Relaxed surfaces of ZnFe4CoO8 (R3m)

Miller indices refer to the conventional cell with roughly a = 6.0 Å, c = 14.6 Å. A slab's termination, or an adsorbate's site, needn't be the most stable one. Unless it was free, the lattice is the bulk crystal's, which may come from another functional.

A (11-20) slab with H2O added as an adsorbate (Co3Fe12H2O25Zn3, net moment 39 μB), relaxed in r2SCAN+U with the first 11 atoms held:
45
Lattice="5.9496 0 0 -0.0443 8.4217 0 0 0 23.2074" pbc="T T F"
O 0.095 1.376 5.949
O 0.001 5.073 5.926
Fe 0.011 3.289 6.069
Co 4.525 0.969 7.332
Fe 5.873 6.305 7.298
Fe 1.269 0.955 7.43
O 4.531 3.037 7.371
O 1.389 3.052 7.443
O 4.389 7.435 7.439
O 1.407 7.475 7.451
Zn 2.974 4.002 7.758
O 2.91 1.031 8.698
Fe 2.919 7.371 8.742
O 5.921 1.176 8.83
Fe 5.902 3.157 8.908
O 5.858 5.168 8.926
O 2.977 5.4 8.958
O 1.381 3.148 10.342
O 4.448 3.192 10.339
O 1.626 7.367 10.346
Zn -0.025 8.348 10.339
Fe 2.917 1.999 10.364
Co 1.437 5.323 10.358
Fe 4.414 5.364 10.358
O 4.28 7.324 10.368
O 2.965 5.374 11.73
Fe 5.907 3.162 11.784
O 5.838 5.17 11.783
O 5.904 1.167 11.87
Fe 2.911 7.359 11.926
O 2.916 1.009 12.011
Fe 1.274 0.972 13.248
O 1.401 3.05 13.226
Zn 2.975 4.178 13.211
O 1.395 7.478 13.242
O 4.536 3.062 13.328
O 4.33 7.404 13.347
Co 4.508 0.979 13.369
Fe 5.866 6.312 13.369
Fe 0.023 3.285 14.596
O 0.107 1.382 14.745
H 3.198 6.203 14.654
O 0.17 5.102 14.776
O 2.837 5.325 14.882
H 1.855 5.43 15.007

A (11-20) slab with H2O added as an adsorbate (Co3Fe12H2O25Zn3, net moment 39 μB), relaxed in r2SCAN+U with the first 11 atoms held:
45
Lattice="5.9496 0 0 -0.0443 8.4217 0 0 0 23.2074" pbc="T T F"
O 0.095 1.376 5.949
O 0.001 5.073 5.926
Fe 0.011 3.289 6.069
Co 4.525 0.969 7.332
Fe 5.873 6.305 7.298
Fe 1.269 0.955 7.43
O 4.531 3.037 7.371
O 1.389 3.052 7.443
O 4.389 7.435 7.439
O 1.407 7.475 7.451
Zn 2.974 4.002 7.758
O 2.913 1.027 8.67
Fe 2.919 7.368 8.741
O 5.926 1.179 8.842
Fe 5.9 3.157 8.909
O 5.865 5.168 8.924
O 2.986 5.397 8.966
Fe 2.921 1.99 10.324
O 1.386 3.153 10.345
Fe 4.445 5.389 10.347
O 1.635 7.369 10.347
O 4.45 3.195 10.356
Co 1.44 5.338 10.365
O 4.295 7.336 10.358
Zn -0.009 8.366 10.376
O 2.983 5.394 11.732
Fe 5.915 3.152 11.791
O 5.838 5.16 11.79
O 5.891 1.17 11.929
Fe 2.953 7.385 11.945
O 2.91 1.023 11.951
Zn 3.041 3.993 12.935
O 1.418 3.082 13.203
O 1.417 7.468 13.231
Fe 1.349 0.972 13.254
O 4.382 7.428 13.32
Co 4.518 0.982 13.441
O 4.574 3.024 13.401
Fe 5.887 6.303 13.402
Fe 0.099 3.307 14.639
O 0.077 5.097 14.795
O 0.35 1.427 14.877
O 2.972 0.743 15.083
H 2.951 8.197 15.106
H 2.086 1.006 15.436

A (11-20) slab with H2O added as an adsorbate (Co3Fe12H2O25Zn3, net moment 39 μB), relaxed in r2SCAN+U with the first 11 atoms held:
45
Lattice="5.9496 0 0 -0.0443 8.4217 0 0 0 23.2074" pbc="T T F"
O 0.095 1.376 5.949
O 0.001 5.073 5.926
Fe 0.011 3.289 6.069
Co 4.525 0.969 7.332
Fe 5.873 6.305 7.298
Fe 1.269 0.955 7.43
O 4.531 3.037 7.371
O 1.389 3.052 7.443
O 4.389 7.435 7.439
O 1.407 7.475 7.451
Zn 2.974 4.002 7.758
O 2.913 1.021 8.664
Fe 2.923 7.366 8.718
O 5.925 1.177 8.847
Fe 5.893 3.156 8.914
O 5.853 5.168 8.919
O 2.992 5.402 8.962
Fe 2.92 1.987 10.326
Co 1.432 5.32 10.331
O 1.586 7.375 10.301
O 1.385 3.147 10.35
O 4.455 3.188 10.353
Fe 4.442 5.389 10.369
O 4.282 7.345 10.386
Zn -0.039 8.421 10.432
O 2.955 5.425 11.712
Fe 5.924 3.085 11.805
O 5.863 5.159 11.768
Fe 2.824 7.443 11.833
O 2.92 1.005 11.926
O 5.931 1.143 12.024
Zn 2.955 4.016 12.914
O 1.407 7.443 13.21
O 1.376 3.089 13.274
O 4.557 3.16 13.316
Fe 0.027 6.213 13.385
O 4.337 7.335 13.4
Fe 1.374 0.967 13.533
Co 4.464 1.077 13.47
H 3.812 7.234 14.208
Fe 0.001 3.333 14.643
O 2.941 0.915 14.725
O 0.072 5.127 14.847
O 0.071 1.464 14.879
H 2.888 1.379 15.563

A (11-20) slab with NH3 added as an adsorbate (Co3Fe12H3NO24Zn3, net moment 39 μB), relaxed in r2SCAN+U with the first 11 atoms held:
46
Lattice="5.9496 0 0 -0.0443 8.4217 0 0 0 23.2074" pbc="T T F"
O 0.095 1.376 5.949
O 0.001 5.073 5.926
Fe 0.011 3.289 6.069
Co 4.525 0.969 7.332
Fe 5.873 6.305 7.298
Fe 1.269 0.955 7.43
O 4.531 3.037 7.371
O 1.389 3.052 7.443
O 4.389 7.435 7.439
O 1.407 7.475 7.451
Zn 2.974 4.002 7.758
O 2.911 1.032 8.697
Fe 2.919 7.368 8.738
O 5.921 1.176 8.83
Fe 5.901 3.16 8.904
O 5.859 5.169 8.929
O 2.98 5.398 8.963
O 1.383 3.151 10.337
O 4.451 3.195 10.337
O 1.627 7.364 10.347
Zn -0.024 8.344 10.335
Fe 2.917 2.005 10.361
Co 1.44 5.32 10.366
Fe 4.413 5.359 10.366
O 4.281 7.32 10.361
O 2.969 5.371 11.744
Fe 5.91 3.164 11.776
O 5.842 5.169 11.794
O 5.919 1.167 11.865
Fe 2.917 7.358 11.917
O 2.91 1.006 12.001
Fe 1.282 0.962 13.241
O 1.408 3.066 13.225
Co 4.511 0.986 13.344
O 4.521 3.048 13.31
Zn 2.977 4.234 13.293
O 4.36 7.43 13.312
O 1.41 7.462 13.262
Fe 5.866 6.3 13.386
Fe 0.018 3.271 14.566
H 3.148 6.364 14.581
O 0.118 1.374 14.745
O 0.014 5.081 14.817
N 2.937 5.429 14.943
H 1.994 5.437 15.335
H 3.641 5.223 15.644

A (11-20) slab with NH3 added as an adsorbate (Co3Fe12H3NO24Zn3, net moment 39 μB), relaxed in r2SCAN+U with the first 11 atoms held:
46
Lattice="5.9496 0 0 -0.0443 8.4217 0 0 0 23.2074" pbc="T T F"
O 0.095 1.376 5.949
O 0.001 5.073 5.926
Fe 0.011 3.289 6.069
Co 4.525 0.969 7.332
Fe 5.873 6.305 7.298
Fe 1.269 0.955 7.43
O 4.531 3.037 7.371
O 1.389 3.052 7.443
O 4.389 7.435 7.439
O 1.407 7.475 7.451
Zn 2.974 4.002 7.758
O 2.91 1.029 8.684
Fe 2.92 7.37 8.741
O 5.924 1.179 8.834
Fe 5.9 3.153 8.919
O 5.859 5.164 8.921
O 2.982 5.398 8.962
Fe 2.915 1.985 10.345
Fe 4.435 5.383 10.347
O 4.281 7.33 10.35
O 1.63 7.371 10.343
Zn -0.021 8.351 10.348
O 1.388 3.158 10.366
O 4.444 3.192 10.357
Co 1.435 5.335 10.351
O 2.969 5.386 11.727
Fe 5.905 3.167 11.819
O 5.842 5.159 11.778
O 5.913 1.19 11.859
Fe 2.923 7.374 11.947
O 2.907 1.033 12.005
Zn 2.936 3.984 12.927
O 1.412 7.474 13.23
Fe 1.257 0.955 13.262
Co 4.515 0.965 13.349
O 1.361 3.047 13.31
O 4.376 7.433 13.261
O 4.501 3.041 13.368
Fe 5.875 6.315 13.38
O 0.088 1.296 14.737
Fe 5.889 3.305 14.694
O 0.026 5.122 14.769
N 5.169 3.05 16.746
H 4.173 3.228 16.804
H 5.338 2.068 16.938
H 5.625 3.634 17.434

A (11-20) slab with NH3 added as an adsorbate (Co3Fe12H3NO24Zn3, net moment 37 μB), relaxed in r2SCAN+U with the first 11 atoms held:
46
Lattice="5.9496 0 0 -0.0443 8.4217 0 0 0 23.2074" pbc="T T F"
O 0.095 1.376 5.949
O 0.001 5.073 5.926
Fe 0.011 3.289 6.069
Co 4.525 0.969 7.332
Fe 5.873 6.305 7.298
Fe 1.269 0.955 7.43
O 4.531 3.037 7.371
O 1.389 3.052 7.443
O 4.389 7.435 7.439
O 1.407 7.475 7.451
Zn 2.974 4.002 7.758
O 2.914 1.027 8.66
Fe 2.919 7.368 8.741
O 5.929 1.179 8.85
Fe 5.901 3.16 8.906
O 5.873 5.17 8.924
O 2.993 5.396 8.969
Fe 2.924 1.995 10.309
O 1.387 3.151 10.333
Fe 4.458 5.4 10.346
O 4.302 7.344 10.339
O 4.458 3.198 10.364
Co 1.456 5.341 10.372
O 1.642 7.371 10.36
Zn -0.001 8.372 10.395
O 3.008 5.403 11.742
Fe -0.017 3.147 11.782
O 5.857 5.161 11.787
O 2.9 1.041 11.93
Fe 2.993 7.407 11.948
O 5.869 1.162 11.978
Zn 3.115 3.97 12.909
O 1.455 3.11 13.15
O 4.473 7.46 13.232
Fe 1.373 0.999 13.269
O 1.494 7.504 13.274
Co 4.528 0.98 13.419
O 4.62 2.975 13.427
Fe 0.015 6.325 13.379
Fe 0.182 3.329 14.618
O 0.111 5.121 14.78
O 0.559 1.503 14.95
N 3.539 0.711 15.18
H 3.281 8.138 15.192
H 2.702 1.203 15.499
H 4.3 0.873 15.836

A (11-20) slab with NH3 added as an adsorbate (Co3Fe12H3NO24Zn3, net moment 39 μB), relaxed in r2SCAN+U with the first 11 atoms held:
46
Lattice="5.9496 0 0 -0.0443 8.4217 0 0 0 23.2074" pbc="T T F"
O 0.095 1.376 5.949
O 0.001 5.073 5.926
Fe 0.011 3.289 6.069
Co 4.525 0.969 7.332
Fe 5.873 6.305 7.298
Fe 1.269 0.955 7.43
O 4.531 3.037 7.371
O 1.389 3.052 7.443
O 4.389 7.435 7.439
O 1.407 7.475 7.451
Zn 2.974 4.002 7.758
O 2.912 1.028 8.674
Fe 2.919 7.37 8.742
O 5.926 1.178 8.841
Fe 5.901 3.155 8.909
O 5.865 5.166 8.923
O 2.986 5.398 8.964
Fe 2.918 1.983 10.333
Fe 4.447 5.395 10.346
O 4.294 7.339 10.343
O 1.384 3.145 10.351
O 4.445 3.191 10.351
Co 1.441 5.341 10.359
O 1.638 7.377 10.356
Zn -0.011 8.367 10.38
O 2.98 5.398 11.721
Fe 5.897 3.144 11.788
O 5.851 5.158 11.783
O 5.884 1.17 11.927
Fe 2.966 7.385 11.95
O 2.923 1.026 11.978
Zn 3.014 4.009 12.932
Fe 1.317 0.974 13.25
O 1.41 3.077 13.22
O 4.409 7.392 13.279
O 1.443 7.484 13.263
O 4.558 3.065 13.385
Fe 5.912 6.299 13.391
Co 4.477 0.973 13.504
Fe 0.076 3.328 14.619
O 0.244 1.428 14.831
O 0.086 5.112 14.812
N 3.233 0.66 15.292
H 3.074 8.072 15.259
H 2.352 1.048 15.63
H 3.96 0.865 15.972

A (11-20) slab with NH3 added as an adsorbate (Co3Fe12H3NO24Zn3, net moment 39 μB), relaxed in r2SCAN+U with the first 11 atoms held:
46
Lattice="5.9496 0 0 -0.0443 8.4217 0 0 0 23.2074" pbc="T T F"
O 0.095 1.376 5.949
O 0.001 5.073 5.926
Fe 0.011 3.289 6.069
Co 4.525 0.969 7.332
Fe 5.873 6.305 7.298
Fe 1.269 0.955 7.43
O 4.531 3.037 7.371
O 1.389 3.052 7.443
O 4.389 7.435 7.439
O 1.407 7.475 7.451
Zn 2.974 4.002 7.758
O 2.911 1.029 8.699
Fe 2.921 7.374 8.742
O 5.92 1.176 8.828
Fe 5.907 3.164 8.905
O 5.853 5.171 8.93
O 2.966 5.395 8.967
O 1.381 3.144 10.337
O 4.453 3.193 10.337
O 1.634 7.373 10.35
Zn -0.023 8.346 10.333
Fe 2.918 2.001 10.363
Co 1.437 5.319 10.362
Fe 4.409 5.361 10.366
O 4.283 7.321 10.361
O 2.971 5.373 11.746
Fe 5.909 3.164 11.776
O 5.855 5.178 11.785
O 5.923 1.169 11.862
Fe 2.911 7.357 11.918
O 2.914 1.008 12.004
Fe 1.283 0.971 13.244
O 1.405 3.066 13.222
Co 4.515 0.99 13.338
O 4.525 3.053 13.304
Zn 2.974 4.227 13.287
O 4.36 7.433 13.316
O 1.411 7.473 13.265
Fe 5.87 6.312 13.384
Fe 0.016 3.278 14.568
H 3.218 6.334 14.614
O 0.113 1.381 14.748
O 0.007 5.089 14.808
N 2.932 5.408 14.944
H 1.977 5.471 15.3
H 3.582 5.15 15.677
